Relaxed structures from a DFT study of MoSi2 (I4/mmm); C11b structure, in biaxial tension in (001)

They can include metastable forms, forms that only their symmetry keeps from distorting, and reference structures, such as a clean host or a free molecule. Many lattices were held, and may come from another functional.

The crystal (MoSi2), relaxed in r2SCAN with its biaxial tensile strain held at 0.8% and its other strains free:
{"group": "I4/mmm", "cell": {"a": 3.228, "c": 7.797}, "sites": [["Mo", "2a", 0, 0, 0], ["Si", "4e", 0, 0, 0.3354]]}

The crystal (MoSi2), relaxed in r2SCAN with its biaxial tensile strain held at 2% and its other strains free:
{"group": "I4/mmm", "cell": {"a": 3.266, "c": 7.768}, "sites": [["Mo", "2a", 0, 0, 0], ["Si", "4e", 0, 0, 0.3356]]}

The crystal (MoSi2), relaxed in r2SCAN with its biaxial tensile strain held at 4% and its other strains free:
{"group": "I4/mmm", "cell": {"a": 3.33, "c": 7.728}, "sites": [["Mo", "2a", 0, 0, 0], ["Si", "4e", 0, 0, 0.3359]]}

The crystal (MoSi2), relaxed in r2SCAN with its biaxial tensile strain held at 6% and its other strains free:
{"group": "I4/mmm", "cell": {"a": 3.394, "c": 7.691}, "sites": [["Mo", "2a", 0, 0, 0], ["Si", "4e", 0, 0, 0.3361]]}

The crystal (MoSi2), relaxed in r2SCAN with its biaxial tensile strain held at 8% and its other strains free:
{"group": "I4/mmm", "cell": {"a": 3.458, "c": 7.656}, "sites": [["Mo", "2a", 0, 0, 0], ["Si", "4e", 0, 0, 0.3364]]}

The crystal (MoSi2), relaxed in r2SCAN with its biaxial tensile strain held at 10% and its other strains free:
{"group": "I4/mmm", "cell": {"a": 3.522, "c": 7.622}, "sites": [["Mo", "2a", 0, 0, 0], ["Si", "4e", 0, 0, 0.3367]]}

The crystal (MoSi2), relaxed in r2SCAN with its biaxial tensile strain held at 12% and its other strains free:
{"group": "I4/mmm", "cell": {"a": 3.586, "c": 7.578}, "sites": [["Mo", "2a", 0, 0, 0], ["Si", "4e", 0, 0, 0.3371]]}

The crystal (MoSi2), relaxed in r2SCAN with its biaxial tensile strain held at 16% and its other strains free:
{"group": "I4/mmm", "cell": {"a": 3.714, "c": 7.461}, "sites": [["Mo", "2a", 0, 0, 0], ["Si", "4e", 0, 0, 0.3383]]}

The crystal (MoSi2), relaxed in r2SCAN with its biaxial tensile strain held at 18% and its other strains free:
{"group": "I4/mmm", "cell": {"a": 3.778, "c": 7.395}, "sites": [["Mo", "2a", 0, 0, 0], ["Si", "4e", 0, 0, 0.3389]]}

The crystal (MoSi2), relaxed in r2SCAN with its biaxial tensile strain held at 14% and its other strains free:
{"group": "I4/mmm", "cell": {"a": 3.65, "c": 7.521}, "sites": [["Mo", "2a", 0, 0, 0], ["Si", "4e", 0, 0, 0.3377]]}

The crystal (MoSi2), relaxed in PBEsol with its biaxial tensile strain held at 0.8% and its other strains free:
{"group": "I4/mmm", "cell": {"a": 3.217, "c": 7.801}, "sites": [["Mo", "2a", 0, 0, 0], ["Si", "4e", 0, 0, 0.3352]]}

The crystal (MoSi2), relaxed in PBEsol with its biaxial tensile strain held at 2% and its other strains free:
{"group": "I4/mmm", "cell": {"a": 3.256, "c": 7.771}, "sites": [["Mo", "2a", 0, 0, 0], ["Si", "4e", 0, 0, 0.3353]]}

The crystal (MoSi2), relaxed in PBEsol with its biaxial tensile strain held at 4% and its other strains free:
{"group": "I4/mmm", "cell": {"a": 3.319, "c": 7.728}, "sites": [["Mo", "2a", 0, 0, 0], ["Si", "4e", 0, 0, 0.3355]]}

The crystal (MoSi2), relaxed in PBEsol with its biaxial tensile strain held at 6% and its other strains free:
{"group": "I4/mmm", "cell": {"a": 3.383, "c": 7.69}, "sites": [["Mo", "2a", 0, 0, 0], ["Si", "4e", 0, 0, 0.3357]]}

The crystal (MoSi2), relaxed in PBEsol with its biaxial tensile strain held at 8% and its other strains free:
{"group": "I4/mmm", "cell": {"a": 3.447, "c": 7.654}, "sites": [["Mo", "2a", 0, 0, 0], ["Si", "4e", 0, 0, 0.3358]]}

The crystal (MoSi2), relaxed in PBEsol with its biaxial tensile strain held at 10% and its other strains free:
{"group": "I4/mmm", "cell": {"a": 3.511, "c": 7.62}, "sites": [["Mo", "2a", 0, 0, 0], ["Si", "4e", 0, 0, 0.336]]}

The crystal (MoSi2), relaxed in PBEsol with its biaxial tensile strain held at 12% and its other strains free:
{"group": "I4/mmm", "cell": {"a": 3.575, "c": 7.576}, "sites": [["Mo", "2a", 0, 0, 0], ["Si", "4e", 0, 0, 0.3363]]}

The crystal (MoSi2), relaxed in PBEsol with its biaxial tensile strain held at 14% and its other strains free:
{"group": "I4/mmm", "cell": {"a": 3.639, "c": 7.526}, "sites": [["Mo", "2a", 0, 0, 0], ["Si", "4e", 0, 0, 0.3369]]}

The crystal (MoSi2), relaxed in PBEsol with its biaxial tensile strain held at 18% and its other strains free:
{"group": "I4/mmm", "cell": {"a": 3.766, "c": 7.399}, "sites": [["Mo", "2a", 0, 0, 0], ["Si", "4e", 0, 0, 0.3378]]}

The crystal (MoSi2), relaxed in PBEsol with its biaxial tensile strain held at 20% and its other strains free:
{"group": "I4/mmm", "cell": {"a": 3.83, "c": 7.344}, "sites": [["Mo", "2a", 0, 0, 0], ["Si", "4e", 0, 0, 0.3385]]}

The crystal (MoSi2), relaxed in PBEsol with its biaxial tensile strain held at 16% and its other strains free:
{"group": "I4/mmm", "cell": {"a": 3.703, "c": 7.465}, "sites": [["Mo", "2a", 0, 0, 0], ["Si", "4e", 0, 0, 0.3373]]}

The crystal (MoSi2), relaxed in RPBE with its biaxial tensile strain held at 0.8% and its other strains free:
{"group": "I4/mmm", "cell": {"a": 3.255, "c": 7.878}, "sites": [["Mo", "2a", 0, 0, 0], ["Si", "4e", 0, 0, 0.3352]]}

The crystal (MoSi2), relaxed in RPBE with its biaxial tensile strain held at 2% and its other strains free:
{"group": "I4/mmm", "cell": {"a": 3.294, "c": 7.849}, "sites": [["Mo", "2a", 0, 0, 0], ["Si", "4e", 0, 0, 0.3354]]}

The crystal (MoSi2), relaxed in RPBE with its biaxial tensile strain held at 4% and its other strains free:
{"group": "I4/mmm", "cell": {"a": 3.359, "c": 7.808}, "sites": [["Mo", "2a", 0, 0, 0], ["Si", "4e", 0, 0, 0.3356]]}

The crystal (MoSi2), relaxed in RPBE with its biaxial tensile strain held at 6% and its other strains free:
{"group": "I4/mmm", "cell": {"a": 3.423, "c": 7.77}, "sites": [["Mo", "2a", 0, 0, 0], ["Si", "4e", 0, 0, 0.3358]]}

The crystal (MoSi2), relaxed in RPBE with its biaxial tensile strain held at 8% and its other strains free:
{"group": "I4/mmm", "cell": {"a": 3.488, "c": 7.734}, "sites": [["Mo", "2a", 0, 0, 0], ["Si", "4e", 0, 0, 0.336]]}

The crystal (MoSi2), relaxed in RPBE with its biaxial tensile strain held at 10% and its other strains free:
{"group": "I4/mmm", "cell": {"a": 3.552, "c": 7.7}, "sites": [["Mo", "2a", 0, 0, 0], ["Si", "4e", 0, 0, 0.3363]]}

The crystal (MoSi2), relaxed in RPBE with its biaxial tensile strain held at 12% and its other strains free:
{"group": "I4/mmm", "cell": {"a": 3.617, "c": 7.656}, "sites": [["Mo", "2a", 0, 0, 0], ["Si", "4e", 0, 0, 0.3367]]}

The crystal (MoSi2), relaxed in RPBE with its biaxial tensile strain held at 16% and its other strains free:
{"group": "I4/mmm", "cell": {"a": 3.746, "c": 7.535}, "sites": [["Mo", "2a", 0, 0, 0], ["Si", "4e", 0, 0, 0.3379]]}

The crystal (MoSi2), relaxed in RPBE with its biaxial tensile strain held at 18% and its other strains free:
{"group": "I4/mmm", "cell": {"a": 3.811, "c": 7.473}, "sites": [["Mo", "2a", 0, 0, 0], ["Si", "4e", 0, 0, 0.3384]]}

The crystal (MoSi2), relaxed in RPBE with its biaxial tensile strain held at 14% and its other strains free:
{"group": "I4/mmm", "cell": {"a": 3.682, "c": 7.6}, "sites": [["Mo", "2a", 0, 0, 0], ["Si", "4e", 0, 0, 0.3372]]}
